Relaxed structures: amorphous Ga26Ge12Se62

A learned potential made each cell by melting and quenching, and DFT then relaxed it at 0 K.

A cell of the glass, with its volume free (Ga26Ge12Se62), relaxed in r2SCAN+rVV10:
100
Lattice="14.0217 0 0 0 14.0217 0 0 0 14.0217" pbc="T T T"
Se 5.789 4.679 0.51
Ga 1.461 5.715 0.461
Ga 1.712 8.72 0.755
Se 3.023 10.828 0.839
Se 9.319 5.353 0.924
Ga 1.789 12.935 1.249
Se 13.166 5.525 1.29
Ga 8.128 10.294 1.272
Se 13.467 9.23 1.5
Se 6.671 8.467 1.579
Se 2.885 7.013 1.857
Se 10.388 10.869 2.043
Se 7.196 12.45 2.076
Ge 7.452 4.633 2.189
Se 3.671 0.033 2.487
Se 10.932 0.864 2.466
Se 13.982 12.405 2.714
Se 0.269 2.259 2.792
Se 7.711 2.346 2.805
Ga 13.006 7.319 2.938
Ga 9.507 12.931 2.954
Se 10.647 7.287 3.437
Ge 13.166 0.378 3.604
Se 3.433 4.058 3.572
Ga 2.465 1.928 3.696
Ga 6.856 7.996 3.828
Se 11.401 4.123 3.935
Ge 9.759 2.411 4.033
Ga 10.288 9.501 4.051
Se 7.107 5.584 4.351
Ga 7.256 11.732 4.435
Ge 3.317 12.881 4.56
Se 2.089 10.905 4.7
Se 0.548 7.346 4.88
Se 4.66 8.147 4.866
Se 12.349 10.197 4.973
Se 8.131 9.547 5.221
Se 9.05 13.062 5.25
Ga 5.009 4.034 5.325
Se 2.207 0.596 5.769
Se 5.317 12.223 5.809
Se 12.638 0.269 5.902
Se 5.86 1.911 5.989
Ga 3.922 10.164 6.029
Ge 11.247 4.926 6.211
Se 9.52 1.995 6.38
Ge 1.246 5.348 6.515
Ga 12.436 12.01 6.505
Ga 13.36 8.47 6.675
Se 9.114 4.238 6.931
Se 4.111 5.334 7.229
Ge 5.01 7.484 7.16
Se 11.254 7.161 7.267
Ga 4.079 1.153 7.388
Se 12.987 3.873 7.416
Se 0.076 10.648 7.823
Se 10.534 11.628 8.027
Se 7.173 7.299 8.166
Se 3.777 9.211 8.189
Se 0.791 7.013 8.42
Se 2.842 2.845 8.562
Se 3.831 13.217 8.745
Ga 12.757 5.853 8.862
Se 7.402 0.347 9.147
Se 6.77 3.648 9.056
Se 7.675 10.471 9.472
Ga 12.386 11.108 9.492
Se 10.673 1.981 9.554
Ga 8.835 12.493 9.629
Ge 6.529 5.866 9.977
Ge 4.529 3.346 10.12
Se 13.295 13.348 10.131
Ga 8.414 2.235 10.366
Se 0.338 2.77 10.464
Ga 5.298 13.878 10.463
Se 4.351 5.593 10.905
Ge 12.113 3.202 10.981
Se 11.728 5.533 11.016
Se 11.851 9.382 10.972
Se 1.913 10.681 11.042
Se 8.127 6.372 11.608
Ga 6.785 10.365 11.639
Se 4.723 1.787 11.804
Se 9.613 13.063 11.872
Ga 0.516 12.29 11.968
Ga 11.856 13.937 11.996
Se 5.129 8.791 12.252
Ga 10.733 10.918 12.385
Se 5.629 12.425 12.402
Ga 3.773 10.729 12.489
Se 8.442 2.436 12.715
Se 1.068 7.455 12.729
Ga 0.625 2.284 12.814
Se 1.749 0.039 13.118
Se 8.761 9.679 13.065
Se 12.136 2.081 13.175
Ge 7.809 4.653 13.228
Se 12.572 12.137 13.545
Ge 12.712 7.528 13.658
Se 2.242 3.523 13.993

A cell of the glass, with its volume free (Ga26Ge12Se62), relaxed in r2SCAN+rVV10:
100
Lattice="13.948 0 0 0 13.948 0 0 0 13.948" pbc="T T T"
Se 0.284 7.843 0.147
Se 4.129 6.996 0.231
Ga 13.722 13.741 0.446
Ga 9.841 7.801 0.455
Se 6.676 4.323 0.641
Se 2.953 3.161 0.757
Ge 2.449 8.39 1.086
Ga 4.265 1.171 1.398
Se 13.288 11.642 1.378
Se 9.891 10.101 1.469
Ga 4.372 5.064 1.575
Se 10.745 5.805 1.64
Ge 0.679 3.47 1.713
Ga 7.434 9.626 1.711
Se 6.359 11.772 1.803
Se 9.493 1.645 1.879
Ga 12.946 6.88 2.045
Se 3.061 13.212 1.952
Se 13.711 1.302 2.404
Ga 7.566 2.909 2.43
Se 0.433 5.271 3.222
Se 7.198 7.772 3.192
Se 5.779 1.487 3.266
Se 12.397 8.732 3.433
Se 2.692 8.786 3.401
Ga 1.852 0.445 3.568
Se 4.431 5.375 3.868
Ga 10.088 1.259 4.134
Ga 10.304 5.112 4.101
Se 7.938 4.537 4.218
Ga 0.564 8.472 4.332
Ga 4.382 3.11 4.499
Se 11.631 3.056 4.722
Se 5.525 10.722 4.685
Se 2.127 2.444 4.765
Se 1.236 12.346 4.861
Se 11.094 13.072 4.973
Ge 6.729 8.82 5.252
Se 8.259 0.882 5.69
Se 10.128 6.735 5.768
Se 8.777 9.889 5.987
Ga 13.275 13.162 6.017
Se 4.565 13.673 6.141
Ga 7.79 3.198 6.27
Ge 6.912 11.873 6.412
Se 0.462 7.778 6.548
Se 2.789 9.949 6.646
Se 5.424 3.326 6.729
Se 5.634 7.394 6.836
Ga 12.154 7.055 6.875
Ge 2.815 12.315 6.877
Ga 12.064 2.733 7.118
Ga 9.824 13.517 7.13
Se 0.152 1.204 7.184
Se 13.098 4.845 7.615
Se 12.809 11.704 7.848
Ga 5.015 1.253 7.971
Se 8.974 4.09 8.123
Se 3.085 5.317 8.125
Ge 4.605 9.187 8.056
Ga 9.369 9.769 8.325
Se 10.9 1.226 8.643
Se 6.036 10.929 8.551
Se 11.519 8.604 8.733
Ge 1.107 10.246 8.968
Se 9.378 12.064 8.985
Ge 13.031 13.859 8.986
Se 7.014 0.612 9.131
Se 2.224 12.523 9.123
Se 3.259 1.596 9.546
Ge 7.806 2.738 9.735
Ge 3.688 3.863 9.867
Ge 12.987 5.055 10.029
Ga 2.43 6.595 10.046
Se 8.205 8.373 10.058
Se 0.062 2.939 10.199
Se 3.534 8.77 10.151
Se 0.111 7.086 10.468
Ga 10.445 7.442 10.593
Se 6.074 4.15 10.682
Se 10.801 5.085 10.867
Se 13.516 10.879 11.355
Ga 13.561 13.256 11.373
Se 2.978 4.978 11.772
Se 8.873 2.376 11.851
Se 5.964 11.128 11.882
Ga 7.834 9.7 12.068
Ga 13.724 2.215 12.419
Se 11.308 8.376 12.626
Se 1.45 0.374 12.669
Ga 6.684 2.784 12.704
Se 11.952 0.542 12.791
Se 9.844 11 13.083
Se 8.95 13.199 13.087
Se 5.347 0.72 13.164
Se 2.795 10.267 13.643
Ga 0.418 10.386 13.616
Ge 6.703 12.588 13.556
Se 7.48 7.978 13.746
Se 13.4 4.098 13.79

A cell of the glass, with its volume free (Ga26Ge12Se62), relaxed in r2SCAN+rVV10:
100
Lattice="14.0429 0 0 0 14.0429 0 0 0 14.0429" pbc="T T T"
Se 1.003 8.578 0.155
Ga 10.602 5.164 0.413
Ga 6.121 13.281 0.508
Se 6.562 7.95 0.735
Ga 8.166 2.431 0.823
Se 6.124 3.869 0.932
Se 8.434 14.009 0.955
Se 1.058 1.852 1.21
Ga 12.562 2.642 1.403
Se 10.853 7.454 1.38
Se 4.54 0.722 1.459
Se 9.95 3.486 2.018
Ga 6.403 6.001 2.032
Se 2.353 3.646 2.061
Se 6.046 11.482 2.222
Se 1.784 12.307 2.404
Se 9.698 10.908 2.6
Ge 8.154 12.618 2.919
Se 0.576 6.826 2.97
Ga 4.156 13.04 2.993
Ge 0.752 0.325 3.163
Se 13.103 9.823 3.342
Se 4.39 6.571 3.352
Ge 0.791 4.582 3.629
Se 12.94 3.194 3.737
Se 8.061 6.241 3.773
Se 12.476 13.923 3.791
Ga 11.533 11.613 3.972
Se 2.896 9.384 4.277
Ga 1.053 10.903 4.3
Se 5.616 2.925 4.62
Se 8.25 0.074 4.684
Se 2.165 1.341 4.719
Ge 13.215 7.703 4.733
Ga 6.191 7.333 4.894
Se 11.714 5.975 4.979
Ga 4.305 4.83 5.112
Ga 7.326 4.407 5.379
Se 6.452 9.729 5.424
Se 4.522 12.948 5.407
Se 1.925 4.61 5.845
Ge 4.196 10.593 5.757
Se 9.182 8.228 6.341
Se 11.006 11.35 6.265
Se 9.311 3.789 6.401
Se 0.717 11.908 6.411
Ga 2.299 13.685 6.421
Ga 9.253 12.914 6.492
Se 0.115 8.485 6.713
Se 5.819 5.888 6.777
Ga 10.099 6.004 6.771
Ge 12.605 13.845 6.786
Se 13.699 2.146 7.381
Ga 1.301 6.531 7.381
Se 10.118 0.837 7.617
Ga 6.355 10.193 7.87
Se 7.459 12.373 8.05
Se 4.029 10.64 8.102
Se 3.36 7.137 8.454
Ge 9.45 8.345 8.634
Se 3.158 3.515 8.683
Se 2.566 13.937 8.793
Se 13.709 5.4 8.873
Ge 0.524 1.006 9.173
Se 10.206 6.238 9.187
Se 10.962 10.17 9.318
Se 6.329 1.613 9.355
Se 13.003 13.235 9.639
Ge 10.878 0.364 9.816
Se 7.465 9.214 9.804
Ga 8.833 11.406 9.784
Ga 1.476 4.312 10.132
Se 0.7 9.319 10.196
Ge 4.82 3.181 10.314
Se 11.049 2.622 10.453
Ge 2.727 8.003 10.525
Ga 13.845 7.092 10.635
Se 5.708 5.296 10.954
Se 0.778 2.226 11.306
Se 9.507 13.122 11.294
Ga 6.06 0.856 11.603
Ga 10.969 9.596 11.703
Se 1.74 6.089 11.826
Se 4.382 8.938 11.846
Se 11.872 7.312 11.93
Se 1.985 12.197 12.222
Se 4.111 2.051 12.276
Ga 12.512 2.379 12.304
Se 6.01 12.549 12.277
Se 8.076 2.192 12.455
Ga 0.643 10.297 12.573
Ga 6.97 4.366 12.714
Se 9.042 5.699 12.689
Se 8.893 9.832 12.776
Se 12.378 10.814 13.23
Ge 3.876 11.064 13.173
Se 12.826 4.43 13.743
Se 12.18 0.744 14.021
Ga 8.761 7.802 13.967
Ga 12.678 8.429 14.02

A cell of the glass, with its volume free (Ga26Ge12Se62), relaxed in r2SCAN+rVV10:
100
Lattice="14.115 0 0 0 14.115 0 0 0 14.115" pbc="T T T"
Ga 1.521 13.602 0.237
Se 13.258 13.4 0.304
Se 8.233 4.003 0.426
Ge 3.843 1.382 0.531
Ga 0.832 9.759 0.624
Se 10.61 6.964 0.71
Ge 4.086 9.954 0.708
Ga 10.07 2.562 0.807
Se 4.199 3.766 0.803
Se 8.799 12.434 0.862
Se 6 0.564 0.977
Se 12.293 3.522 1.154
Se 2.419 7.967 1.32
Ga 6.446 2.862 1.442
Se 2.213 11.558 1.409
Ga 7.707 10.432 1.517
Se 6.397 6.674 1.789
Se 2.157 0.865 2.12
Se 13.132 9.367 2.082
Ga 8.78 6.75 2.169
Ga 11.783 5.623 2.273
Se 5.521 11.039 2.598
Ge 2.326 3.719 2.763
Se 10.056 1.491 2.993
Ga 9.029 13.375 2.992
Ge 0.642 8.02 3.105
Se 9 9.096 3.105
Se 13.851 5.902 3.568
Se 11.026 11.821 3.824
Se 6.471 3.277 3.874
Ge 6.004 5.675 3.866
Se 9.924 5.433 3.95
Se 13.474 0.625 4.095
Se 3.65 5.719 4.145
Ga 8.897 3.228 4.298
Se 5.201 9.577 4.413
Se 7.46 13.078 4.706
Se 2.991 2.255 4.896
Ga 7.411 8.855 4.877
Se 1.883 9.023 4.864
Ge 12.289 13.15 5.336
Ga 1.047 1.017 5.691
Se 7.101 6.601 5.725
Ga 9.366 12.06 5.685
Se 12.145 3.699 6.094
Ga 3.303 4.291 6.138
Se 2.001 12.891 6.302
Ga 0.145 9.398 6.378
Se 8.591 2.431 6.502
Se 12.228 8.222 6.496
Se 8.719 9.93 6.684
Se 13.979 11.954 6.792
Se 1.514 5.552 6.985
Se 10.782 13.386 7.103
Ge 10.347 3.471 7.634
Se 5.148 3.748 7.611
Ga 13.915 4.048 7.611
Se 0.294 1.567 7.944
Se 4.478 7.536 7.977
Se 4.774 10.862 7.967
Ga 7.154 11.029 8.181
Se 9.461 5.59 8.286
Se 7.644 13.371 8.295
Ga 2.124 0.075 8.578
Ga 13.032 7.603 8.627
Se 4.434 0.59 8.722
Se 0.777 9.16 8.864
Ge 4.608 5.395 9.117
Se 11.157 2.09 9.364
Se 13.331 5.374 9.578
Ga 2.621 7.844 9.552
Ge 4.299 12.514 9.604
Se 7.758 9.365 9.946
Ga 5.707 8.23 10.01
Ga 10.975 5.777 10.055
Se 2.002 12.387 10.164
Se 11.355 8.251 10.361
Se 2.583 5.535 10.487
Ge 7.696 13.697 10.615
Se 12.773 13.23 10.773
Se 6.194 5.9 10.866
Se 7.403 1.896 10.997
Ga 9.721 2.502 11.217
Se 3.853 8.913 11.409
Se 9.338 12.24 11.516
Se 5.732 12.546 11.615
Ga 7.53 10.771 11.944
Se 13.978 2.803 12.023
Se 10.222 4.779 12.083
Se 0.433 9.945 12.334
Ge 4.128 6.485 12.408
Ga 12.778 0.811 12.469
Ge 12.568 8.476 12.466
Ga 12.787 11.761 12.623
Se 2.891 0.487 12.678
Ga 12.512 4.405 12.989
Se 10.4 1.042 13.068
Se 13.734 6.534 13.149
Se 11.172 10.14 13.462
Se 7.16 9.19 13.644

A cell of the glass, with its volume free (Ga26Ge12Se62), relaxed in r2SCAN+rVV10:
100
Lattice="14.0637 0 0 0 14.0637 0 0 0 14.0637" pbc="T T T"
Se 2.965 2.507 0.301
Se 11.246 12.983 0.284
Ga 7.654 5.361 0.494
Ga 6.742 10.892 0.527
Se 8.908 3.19 0.647
Se 2.321 9.035 0.803
Se 0.956 12.779 1.135
Se 5.335 5.238 1.277
Se 0.471 5.861 1.382
Se 8.527 7.298 1.543
Se 4.679 11.873 1.495
Ga 12.06 5.665 1.583
Se 11.202 3.354 1.727
Ga 9.231 12.898 1.707
Ga 1.434 3.696 1.853
Ga 0.632 10.544 1.903
Se 12.462 9.773 2.001
Ga 4.599 3.056 2.1
Se 8.516 10.589 2.163
Se 5.956 1.159 2.451
Ga 3.661 9.931 2.618
Se 0.135 1.938 2.768
Ga 8.185 2.093 2.801
Se 5.507 8.533 3.169
Se 9.602 0.322 3.444
Se 10.947 6.545 3.532
Se 3.116 3.903 3.799
Ga 10.564 4.136 4.053
Se 2.961 13.894 4.071
Ga 7.082 10.186 4.19
Se 1.938 10.645 4.155
Ge 1.847 1.957 4.401
Se 8.309 3.644 4.56
Se 2.383 6.878 4.878
Se 6.679 12.451 4.985
Se 13.533 12.731 5.075
Se 13.862 4.851 5.202
Ge 4.624 7.556 5.257
Se 6.073 5.728 5.353
Ga 12.328 6.656 5.514
Se 8.427 8.781 5.507
Se 12.141 3.288 5.614
Se 12.949 9.045 5.616
Ga 1.308 8.784 5.718
Ga 4.66 13.448 5.784
Se 10.281 11.59 6.148
Ga 1.349 13.653 6.115
Se 5.242 1.591 6.744
Se 1.344 1.935 6.672
Ge 11.781 13.43 6.716
Se 4.754 9.293 6.82
Se 10.38 6.383 6.907
Ge 8.3 12.641 7.141
Ge 7.083 8.991 7.436
Ga 5.805 5.629 7.743
Se 3.181 12.679 7.654
Se 9.345 1.908 7.825
Se 3.411 5.257 8.005
Ga 13.241 9.714 7.961
Se 1.536 9.055 8.23
Se 13.391 12.068 8.412
Ga 7.095 1.54 8.451
Ge 4.175 0.589 8.722
Se 13.912 5.298 8.682
Se 7.441 10.89 8.69
Ge 11.63 6.183 8.811
Se 7.159 7.189 8.927
Se 12.729 1.76 9.118
Se 6.492 3.772 9.363
Ge 10.537 1.191 9.721
Ga 0.425 7.402 9.746
Se 12.137 8.414 9.707
Ge 4.112 3.957 9.802
Se 6.077 14.019 9.949
Se 2.794 1.951 10.074
Se 10.279 12.813 10.313
Ga 12.817 3.772 10.451
Se 10.708 4.93 10.525
Ga 12.709 12.435 10.675
Se 3.906 5.381 11.642
Se 13.988 0.093 11.705
Se 9.845 1.977 11.827
Se 2.911 11.826 11.843
Se 1.262 7.596 11.913
Se 13.365 10.587 12.174
Se 7.99 6.073 12.284
Se 0.002 3.577 12.426
Ga 9.849 13.768 12.533
Se 9.701 9.773 12.734
Se 6.59 2.575 12.935
Ge 0.88 12.363 12.9
Ga 0.054 5.85 12.953
Se 5.87 9.421 13.012
Ga 4.674 3.972 13.318
Ge 9.422 7.535 13.45
Se 11.814 6.909 13.634
Ga 3.838 10.532 13.585
Se 7.692 13.201 13.777
Ge 5.525 0.599 13.953
Ga 11.652 10.551 13.956

A cell of the glass, with its volume free (Ga26Ge12Se62), relaxed in r2SCAN+rVV10:
100
Lattice="14.0407 0 0 0 14.0407 0 0 0 14.0407" pbc="T T T"
Se 5.29 5.666 0.031
Se 11.886 8.43 0.335
Se 0.51 0.772 0.62
Ga 4.837 11.151 0.607
Ge 13.258 12.616 0.582
Ga 9.263 1.887 0.897
Se 11.323 3.302 1.21
Se 0.881 11.207 1.332
Ga 13.879 9.059 1.426
Se 1.747 4.289 1.525
Se 6.571 12.426 1.893
Ga 12.554 1.4 1.993
Ga 4.04 4.758 1.998
Se 7.326 8.468 2.074
Ga 8.359 10.57 2.116
Se 11.601 13.27 2.135
Se 5.191 2.547 2.197
Se 8.125 5.091 2.324
Se 2.057 0.445 2.485
Se 3.65 10.305 2.519
Se 8.703 1.097 3.05
Se 11.508 6.423 3.209
Ga 7.405 3.049 3.32
Ga 1.547 2.896 3.354
Se 0.695 8.07 3.426
Ga 11.58 3.962 3.554
Se 4.543 6.341 3.653
Ge 5.164 11.628 3.665
Se 9.802 10.972 3.936
Se 13.327 2.339 4.133
Ge 9.326 5.807 4.2
Ga 4.656 1.935 4.456
Ga 1.618 13.354 4.71
Ga 13.141 7.15 4.861
Se 4.165 13.584 4.878
Se 0.777 11.195 4.987
Se 8.081 7.479 5.21
Se 2.798 3.104 5.413
Ga 4.8 4.88 5.449
Se 5.987 10.372 5.426
Se 10.123 3.998 5.472
Se 6.493 3.044 5.614
Ga 8.182 11.317 5.616
Se 7.958 13.614 6.345
Se 0.542 5.895 6.361
Se 0.886 0.422 6.73
Se 11.443 11.733 6.708
Se 11.852 8.106 6.925
Ga 13.972 12.239 6.929
Ga 9.378 7.835 7.121
Se 11.502 1.451 7.251
Se 4.64 6.241 7.342
Ge 10.059 13.686 7.303
Se 2.931 9.209 7.598
Se 8.488 10.063 7.809
Ge 3.19 13.35 7.965
Ge 13.176 6.445 8.136
Se 4.538 1.391 8.412
Se 8.893 6.187 8.807
Ga 6.333 5.943 8.924
Ge 10.476 10.959 8.883
Se 1.637 3.561 9.109
Se 13.821 11.325 9.146
Se 11.964 4.727 9.21
Ge 1.362 9.618 9.255
Ga 4.505 9.725 9.371
Se 5.4 11.911 9.511
Ga 11.215 1.369 9.642
Se 9.832 13.125 9.709
Se 9.164 2.473 9.91
Ge 3.017 1.867 10.108
Se 13.99 7.765 10.061
Se 6.171 8.084 10.147
Se 1.882 13.786 10.244
Se 6.297 4.041 10.343
Ge 13.735 3.644 10.466
Ga 8.605 7.833 10.59
Se 10.651 9.295 10.633
Se 3.38 6.476 11.058
Ga 3.651 12.295 11.102
Se 12.992 1.512 11.162
Se 2.712 9.98 11.187
Se 6.685 0.105 11.467
Ga 4.671 4.574 11.948
Ge 8.462 1.565 11.99
Ga 1.169 6.496 11.998
Se 3.479 2.49 12.392
Se 12.622 12.042 12.416
Se 13.868 4.677 12.56
Se 8.782 6.925 12.727
Se 5.465 9.512 12.975
Ga 11.156 10.268 13.094
Ga 3.973 7.547 13.236
Se 10.059 0.388 13.252
Ge 5.512 0.899 13.42
Se 3.714 12.93 13.41
Se 7.734 3.182 13.56
Se 8.891 10.943 13.711
Ga 7.727 8.733 13.832
Se 1.684 7.718 13.986
